Relaxed structures from a DFT study of NH3 adsorbed on Si0.5Ge0.5(100)-(2×1), with one Cl on each dimer atom

They can include metastable forms and reference structures, such as a clean host or a free molecule. Learned potentials proposed many of the starting structures, and made any amorphous part.

A slab (Cl8Ge28H19NSi28), relaxed in r2SCAN+rVV10 with the first 32 atoms held:
84
Lattice="11.0667 0 0 0 11.0667 0 0 0 28" pbc="T T F"
H 3.596 0.844 5.008
H 9.13 0.837 5.006
H 4.705 1.918 5.013
H 10.255 1.961 5.027
H 0.814 3.579 5.035
H 6.37 3.603 5.013
H 1.926 4.693 5.019
H 7.489 4.716 5.039
H 9.122 6.337 5.039
H 3.593 6.367 5
H 4.722 7.495 5.027
H 10.248 7.492 5.04
H 0.82 9.111 5.042
H 6.348 9.117 5.04
H 1.931 10.231 5.012
H 7.464 10.232 5.009
Ge 2.767 0 5.954
Ge 8.3 0 5.954
Si 0 2.767 5.954
Ge 5.533 2.767 5.954
Ge 2.767 5.533 5.954
Si 8.3 5.533 5.954
Si 0 8.3 5.954
Si 5.533 8.3 5.954
Si 1.383 1.383 7.337
Ge 6.917 1.383 7.337
Si 4.15 4.15 7.337
Ge 9.683 4.15 7.337
Si 1.383 6.917 7.337
Si 6.917 6.917 7.337
Ge 4.15 9.683 7.337
Ge 9.683 9.683 7.337
Si 2.73 2.802 8.668
Si 0.057 5.51 8.698
Ge 5.54 5.527 8.716
Ge 2.756 8.271 8.736
Si 8.26 8.3 8.678
Si 5.54 11.057 8.714
Ge 0.004 0.042 8.752
Ge 8.321 2.75 8.783
Ge 4.127 1.408 10.004
Ge 9.665 6.894 9.978
Si 1.387 4.132 10.127
Si 6.912 4.15 10.079
Si 1.403 9.697 10.052
Ge 6.897 9.659 10.144
Si 9.721 1.408 10.201
Ge 4.154 6.897 10.212
Ge 5.457 2.856 11.438
Si 8.279 5.538 11.355
Ge 11.053 8.321 11.36
Si 2.771 11.058 11.359
Ge 8.329 0.005 11.575
Si 0.05 2.772 11.551
Ge 2.732 5.485 11.643
Si 5.526 8.29 11.611
Si 1.44 1.297 12.812
Ge 9.663 4.23 12.836
Si 6.965 6.841 12.824
Si 4.099 9.755 12.822
Ge 6.822 1.422 12.863
Ge 1.277 6.971 12.942
Si 9.759 9.648 12.852
Ge 4.148 4.171 13.162
Ge 8.781 7.826 14.049
Si 5.058 0.407 14.09
Ge 3.29 2.098 14.138
Ge 7.801 3.275 14.096
Si 10.481 6.07 14.127
Ge 2.219 8.923 14.072
Si 0.446 10.63 14.052
Si 6.135 5.077 14.151
N 2.962 5.279 15.281
H 1.984 5.055 15.44
H 3.071 6.268 15.496
Cl 10.97 0.054 15.965
H 3.467 4.781 16.007
Cl 5.579 10.943 15.996
Cl 8.322 2.755 16.133
Cl 5.976 5.646 16.127
Cl 10.767 5.588 16.112
Cl 8.282 8.402 16.074
Cl 2.718 2.264 16.238
Cl 2.727 8.566 16.166

A slab (Cl8Ge28H19NSi28), relaxed in r2SCAN+rVV10 with the first 32 atoms held:
84
Lattice="11.0667 0 0 0 11.0667 0 0 0 28" pbc="T T F"
H 3.596 0.844 5.008
H 9.13 0.837 5.006
H 4.705 1.918 5.013
H 10.255 1.961 5.027
H 0.814 3.579 5.035
H 6.37 3.603 5.013
H 1.926 4.693 5.019
H 7.489 4.716 5.039
H 9.122 6.337 5.039
H 3.593 6.367 5
H 4.722 7.495 5.027
H 10.248 7.492 5.04
H 0.82 9.111 5.042
H 6.348 9.117 5.04
H 1.931 10.231 5.012
H 7.464 10.232 5.009
Ge 2.767 0 5.954
Ge 8.3 0 5.954
Si 0 2.767 5.954
Ge 5.533 2.767 5.954
Ge 2.767 5.533 5.954
Si 8.3 5.533 5.954
Si 0 8.3 5.954
Si 5.533 8.3 5.954
Si 1.383 1.383 7.337
Ge 6.917 1.383 7.337
Si 4.15 4.15 7.337
Ge 9.683 4.15 7.337
Si 1.383 6.917 7.337
Si 6.917 6.917 7.337
Ge 4.15 9.683 7.337
Ge 9.683 9.683 7.337
Si 2.723 2.813 8.668
Si 0.046 5.518 8.697
Ge 5.526 5.537 8.717
Ge 2.747 8.284 8.735
Si 8.268 8.294 8.685
Si 5.544 11.049 8.706
Ge 0.009 0.033 8.76
Ge 8.329 2.745 8.774
Ge 4.11 1.386 9.979
Ge 9.687 6.912 10.003
Si 1.375 4.148 10.126
Si 6.932 4.167 10.051
Si 1.386 9.677 10.078
Ge 6.897 9.655 10.143
Si 9.721 1.405 10.2
Ge 4.138 6.915 10.214
Ge 5.538 2.774 11.36
Si 8.282 5.543 11.351
Ge 0.069 8.241 11.438
Si 2.767 11.053 11.358
Si 0.044 2.779 11.545
Ge 2.724 5.496 11.645
Si 5.519 8.298 11.615
Ge 8.348 11.047 11.572
Si 1.436 1.307 12.798
Ge 9.659 4.234 12.835
Si 6.962 6.844 12.819
Si 9.785 9.622 12.836
Si 4.095 9.765 12.835
Ge 6.847 1.393 12.878
Ge 4.237 4.09 12.955
Ge 1.367 6.89 13.156
Ge 8.777 7.825 14.048
Si 0.438 10.648 14.045
Si 5.049 0.425 14.098
Ge 3.295 2.137 14.089
Ge 7.796 3.274 14.089
Si 6.11 5.057 14.101
Ge 2.225 8.964 14.125
Si 10.451 6.048 14.177
N 2.54 5.783 15.265
H 3.522 5.994 15.416
H 2.418 4.797 15.483
Cl 10.961 0.129 15.944
H 2.046 6.293 15.991
Cl 5.574 11.025 16.018
Cl 8.255 2.75 16.137
Cl 5.808 5.573 16.078
Cl 8.213 8.4 16.059
Cl 2.741 2.502 16.169
Cl 10.589 5.512 16.162
Cl 2.752 8.804 16.238
